Relaxed structures: I41/amd LuPO4(100) on R-3m CuInO2(01-12)

1 cell of LuPO4(100) on 2 of CuInO2(01-12), with [001] along [01-1-1]; the film is strained by +3.0% and −1.6% in the plane and −0.6% along its normal. The learned potential PET-MAD placed the film on the substrate, for up to three pairs of terminations. DFT then relaxed up to 6 Å on each side of the interface, with the rest of the substrate held and the rest of the film rigid, and the same atoms of each slab alone.

The interface (18 Cu, 18 In, 12 Lu, 84 O and 12 P atoms), relaxed in r2SCAN+rVV10:
144
Lattice="0 6.0915 0 -6.5986 0 0 0 0 57.6" pbc="T T F"
O -3.299 0.641 7.226
O 0 0.641 7.226
In -4.949 1.771 7.827
In -1.65 1.771 7.827
Cu -3.299 5.005 7.822
Cu 0 5.005 7.822
O -6.598 3.211 8.249
O -3.299 3.211 8.249
O -4.949 1.597 9.975
O -1.65 1.597 9.975
In -3.3 2.924 10.438
In 0 2.924 10.438
Cu -4.947 5.954 10.538
Cu -1.647 5.954 10.538
O -4.949 4.205 11.032
O -1.65 4.205 11.032
O -3.299 2.47 12.585
O 0 2.47 12.585
Cu -3.299 0.731 13.158
Cu 0 0.731 13.158
In -4.949 3.776 13.158
In -1.65 3.776 13.158
O -3.299 5.083 13.73
O 0 5.083 13.73
O -4.949 3.364 15.299
O -1.65 3.364 15.299
Cu -4.949 1.624 15.872
Cu -1.65 1.624 15.872
In -3.299 4.67 15.872
In 0 4.67 15.872
O -4.949 5.976 16.444
O -1.65 5.976 16.444
O -3.299 4.257 18.013
O 0 4.257 18.013
Cu -3.299 2.518 18.586
Cu 0 2.518 18.586
In -4.949 5.563 18.586
In -1.65 5.563 18.586
O -3.299 0.778 19.158
O 0 0.778 19.158
O -4.949 5.151 20.727
O -1.65 5.151 20.727
In -3.299 0.365 21.3
In 0 0.365 21.3
Cu -4.949 3.411 21.3
Cu -1.65 3.411 21.3
O -4.949 1.672 21.872
O -1.65 1.672 21.872
O -3.299 6.044 23.441
O 0 6.044 23.441
In -4.949 1.259 24.014
In -1.65 1.259 24.014
Cu -3.299 4.304 24.014
Cu 0 4.304 24.014
O -3.299 2.565 24.586
O 0 2.565 24.586
O -1.652 0.845 26.146
O -4.944 0.856 26.147
In -3.287 2.187 26.704
In -0.001 2.155 26.724
Cu -4.949 5.229 26.789
Cu -1.643 5.221 26.806
O -4.95 3.475 27.325
O -1.629 3.47 27.36
O -0.019 1.627 28.805
O -3.317 1.668 28.771
Cu -3.242 5.952 29.215
Cu -6.541 5.918 29.32
In -4.881 2.958 29.434
In -1.599 2.943 29.502
O -3.135 4.339 30.113
O -6.439 4.236 30.169
O -2.475 1.675 31.248
O -5.772 1.965 31.297
P -5.883 0.952 32.439
Lu -5.938 4.006 32.416
Lu -2.621 5.51 32.369
O -4.721 6.02 32.406
O -0.492 6.08 32.357
P -2.608 2.513 32.526
O -3.816 3.463 32.588
O -1.445 3.536 32.564
O -2.623 1.449 33.633
O -5.937 1.884 33.66
O -5.957 4.564 34.566
O -2.638 5.019 34.566
O -3.829 3.042 35.748
O -1.46 3.023 35.733
P -2.637 4.021 35.746
O -4.755 0.412 35.78
O -0.53 0.433 35.778
Lu -2.644 0.957 35.777
Lu -5.942 2.483 35.773
P -5.951 5.531 35.766
O -5.969 4.554 36.958
O -2.612 4.976 36.958
O -2.668 1.508 37.904
O -5.917 1.931 37.906
P -5.941 0.965 39.099
P -2.643 2.474 39.099
O -1.447 3.442 39.101
O -3.813 3.466 39.097
Lu -5.938 4.008 39.1
Lu -2.648 5.519 39.101
O -4.769 6.067 39.097
O -0.539 6.089 39.101
O -2.67 1.508 40.293
O -5.911 1.93 40.293
O -5.968 4.554 41.239
O -2.618 4.977 41.241
O -4.746 0.396 42.436
O -0.513 0.42 42.432
Lu -2.639 0.962 42.435
Lu -5.948 2.474 42.436
O -3.838 3.043 42.436
O -1.47 3.022 42.432
P -2.642 4.011 42.435
P -5.942 5.519 42.434
O -5.969 4.554 43.628
O -2.612 4.976 43.629
O -2.668 1.508 44.575
O -5.917 1.931 44.576
O -0.529 0.007 45.777
P -5.935 0.979 45.779
P -2.649 2.459 45.779
O -3.827 3.446 45.788
O -1.457 3.431 45.777
Lu -5.943 4.037 45.799
Lu -2.641 5.494 45.798
O -4.756 6.084 45.786
O -2.645 1.48 46.97
O -5.939 1.957 46.97
O -5.943 4.631 47.939
O -2.636 4.895 47.938
Lu -2.638 0.859 49.084
Lu -5.937 2.571 49.085
O -4.772 0.47 49.231
O -0.505 0.473 49.236
O -3.804 2.963 49.231
O -1.472 2.963 49.231
P -2.638 3.994 49.225
P -5.94 5.531 49.226
O -5.938 4.508 50.329
O -2.64 5.016 50.329

The strained slab of I41/amd LuPO4(100) alone (12 Lu, 48 O and 12 P atoms), relaxed in r2SCAN+rVV10:
72
Lattice="0 6.0915 0 -6.5986 0 0 0 0 33.6" pbc="T T F"
O -2.632 1.466 7.283
O -5.933 1.985 7.283
P -5.932 0.957 8.383
P -2.634 2.494 8.383
O -3.8 3.532 8.372
O -1.466 3.53 8.378
O -4.765 6.011 8.373
O -0.501 6.013 8.378
Lu -5.932 3.908 8.521
Lu -2.633 5.635 8.521
O -2.639 1.584 9.666
O -5.927 1.868 9.667
O -5.936 4.53 10.606
O -2.632 5.013 10.606
O -4.745 0.404 11.798
O -0.523 0.421 11.784
Lu -2.636 0.991 11.791
Lu -5.933 2.46 11.791
O -3.824 3.048 11.798
O -1.447 3.031 11.785
P -2.629 4.021 11.793
P -5.94 5.522 11.793
O -5.964 4.56 12.991
O -2.606 4.982 12.991
O -2.663 1.515 13.938
O -5.911 1.938 13.939
O -0.533 0.004 15.134
P -5.935 0.971 15.133
P -2.637 2.48 15.132
O -1.441 3.448 15.134
O -3.807 3.472 15.13
Lu -5.932 4.014 15.133
Lu -2.643 5.526 15.134
O -4.764 6.074 15.13
O -2.664 1.515 16.326
O -5.905 1.937 16.326
O -5.962 4.561 17.273
O -2.612 4.984 17.274
O -4.74 0.403 18.469
O -0.508 0.426 18.465
Lu -2.633 0.969 18.468
Lu -5.942 2.48 18.469
O -3.832 3.049 18.469
O -1.464 3.028 18.465
P -2.636 4.017 18.468
P -5.936 5.526 18.467
O -5.964 4.56 19.661
O -2.606 4.982 19.662
O -2.663 1.515 20.608
O -5.911 1.938 20.609
O -0.523 0.014 21.811
P -5.93 0.985 21.812
P -2.643 2.466 21.812
O -1.451 3.438 21.81
O -3.821 3.453 21.821
Lu -5.937 4.044 21.832
Lu -2.635 5.5 21.831
O -4.751 6.09 21.82
O -2.639 1.486 23.003
O -5.934 1.964 23.003
O -5.937 4.638 23.971
O -2.631 4.902 23.971
Lu -2.633 0.866 25.117
Lu -5.932 2.578 25.118
O -4.766 0.476 25.264
O -0.499 0.479 25.269
O -3.798 2.97 25.264
O -1.466 2.97 25.264
P -2.632 4 25.258
P -5.934 5.537 25.259
O -5.932 4.515 26.362
O -2.635 5.023 26.362
